Relaxed point defects in Ta2AlC (R-3m)

Each is one defect in a periodic cell, named by the atoms that it adds and removes. Nearby atoms may have rearranged, and its site needn't be the most stable one. Unless it was free, the lattice is the bulk crystal's, which may come from another functional.

One Al vacancy (Al41C42Ta84), relaxed in r2SCAN:
167
Lattice="7.7024 2.6682 0 1.5405 8.0046 0 1.5405 0.8894 42.3036" pbc="T T T"
Ta 3.072 1.741 1.227
Ta 1.531 4.409 1.227
Ta 4.612 4.409 1.227
Ta 7.693 4.409 1.227
Ta 3.072 7.077 1.227
Ta 6.152 7.077 1.227
Ta 7.693 9.745 1.227
C 1.531 2.63 2.475
C 4.612 2.63 2.475
C 3.072 5.298 2.476
C 6.152 5.298 2.476
C 4.612 7.966 2.476
C 7.693 7.966 2.475
C 9.233 10.635 2.476
Ta 1.531 0.851 3.743
Ta 3.071 3.519 3.743
Ta 6.153 3.519 3.743
Ta 1.531 6.187 3.743
Ta 4.612 6.187 3.743
Ta 7.693 6.187 3.743
Ta 6.152 8.856 3.743
Al 3.071 1.74 5.964
Al 1.531 4.408 5.964
Al 4.612 4.407 5.964
Al 7.693 4.408 5.964
Al 3.071 7.076 5.964
Al 6.153 7.076 5.964
Al 7.693 9.744 5.964
Ta 1.531 0.85 8.185
Ta 3.071 3.518 8.185
Ta 6.152 3.518 8.185
Ta 1.53 6.186 8.185
Ta 4.612 6.186 8.184
Ta 7.693 6.186 8.185
Ta 6.152 8.854 8.185
C 1.531 2.628 9.439
C 4.611 2.628 9.439
C 3.071 5.297 9.439
C 6.152 5.296 9.439
C 4.612 7.964 9.439
C 7.693 7.965 9.439
C 9.233 10.633 9.439
Ta 3.071 1.739 10.694
Ta 1.531 4.407 10.694
Ta 4.611 4.407 10.691
Ta 7.693 4.407 10.694
Ta 3.071 7.075 10.691
Ta 6.152 7.075 10.691
Ta 7.692 9.743 10.694
Al 1.526 0.85 12.917
Al 3.072 3.513 12.917
Al 6.148 3.518 12.915
Al 4.611 6.185 12.914
Al 7.695 6.188 12.917
Al 6.153 8.849 12.915
Al 9.236 8.857 12.915
Ta 3.07 1.739 15.147
Ta 1.529 4.404 15.147
Ta 4.607 4.409 15.15
Ta 7.694 4.406 15.147
Ta 3.076 7.077 15.15
Ta 6.152 7.069 15.15
Ta 7.692 9.742 15.145
C 1.53 2.627 16.412
C 4.604 2.633 16.393
C 3.058 5.302 16.428
C 6.153 5.281 16.428
C 4.623 7.972 16.428
C 7.691 7.954 16.393
C 9.242 10.636 16.393
Ta 6.156 3.492 17.638
Ta 6.171 8.869 17.637
Ta 9.21 8.861 17.637
Ta 1.513 0.843 17.661
Ta 3.085 3.504 17.661
Ta 4.611 6.185 17.651
Ta 7.697 6.203 17.661
Al 3.069 1.749 19.858
Al 1.523 4.4 19.858
Al 4.622 4.383 19.851
Al 7.701 4.402 19.858
Al 3.047 7.077 19.851
Al 6.167 7.094 19.851
Al 3.083 1.723 22.435
Al 4.64 4.412 22.437
Al 7.666 4.42 22.435
Al 3.052 7.063 22.437
Al 6.141 7.112 22.436
Al 9.25 7.107 22.435
Al 7.693 9.753 22.51
Ta 1.531 2.638 24.643
Ta 3.075 5.302 24.65
Ta 6.154 5.312 24.649
Ta 4.606 7.973 24.65
Ta 4.611 2.638 24.657
Ta 7.693 7.973 24.657
Ta 9.234 10.643 24.657
C 1.531 0.861 25.905
C 3.07 3.527 25.905
C 6.152 3.528 25.904
C 4.612 6.196 25.904
C 7.694 6.195 25.905
C 6.152 8.863 25.904
C 9.234 8.863 25.904
Ta 3.07 1.748 27.164
Ta 4.613 4.417 27.164
Ta 7.693 4.418 27.164
Ta 3.071 7.084 27.164
Ta 6.152 7.086 27.164
Ta 9.234 7.084 27.164
Ta 7.693 9.753 27.166
Al 1.531 2.637 29.392
Al 4.612 2.637 29.393
Al 3.072 5.304 29.393
Al 6.152 5.306 29.393
Al 4.611 7.973 29.393
Al 7.693 7.973 29.393
Al 9.233 10.642 29.393
Ta 3.071 1.747 31.615
Ta 4.612 4.415 31.616
Ta 7.693 4.415 31.615
Ta 3.071 7.083 31.616
Ta 6.152 7.083 31.616
Ta 9.234 7.083 31.615
Ta 7.693 9.751 31.616
C 1.531 0.857 32.869
C 3.072 3.525 32.869
C 6.153 3.525 32.87
C 4.612 6.193 32.87
C 7.693 6.193 32.87
C 6.152 8.862 32.87
C 9.233 8.861 32.87
Ta 4.612 2.636 34.124
Ta 3.072 5.304 34.124
Ta 6.153 5.304 34.124
Ta 9.233 5.304 34.124
Ta 4.612 7.972 34.124
Ta 7.693 7.972 34.124
Ta 9.234 10.64 34.124
Al 3.071 1.745 36.345
Al 4.612 4.413 36.345
Al 7.693 4.413 36.345
Al 3.072 7.081 36.345
Al 6.152 7.081 36.345
Al 9.234 7.081 36.345
Al 7.693 9.749 36.345
Ta 4.612 2.633 38.565
Ta 3.072 5.301 38.565
Ta 6.153 5.301 38.565
Ta 9.234 5.301 38.565
Ta 4.612 7.969 38.565
Ta 7.693 7.969 38.565
Ta 9.234 10.637 38.565
C 3.072 3.522 39.833
C 6.153 3.522 39.833
C 4.612 6.19 39.833
C 7.693 6.19 39.833
C 3.072 8.858 39.833
C 6.153 8.858 39.833
C 9.233 8.858 39.833
Ta 3.072 1.743 41.081
Ta 4.612 4.411 41.081
Ta 7.693 4.411 41.081
Ta 3.072 7.079 41.081
Ta 6.153 7.079 41.081
Ta 9.233 7.079 41.081
Ta 7.693 9.747 41.081
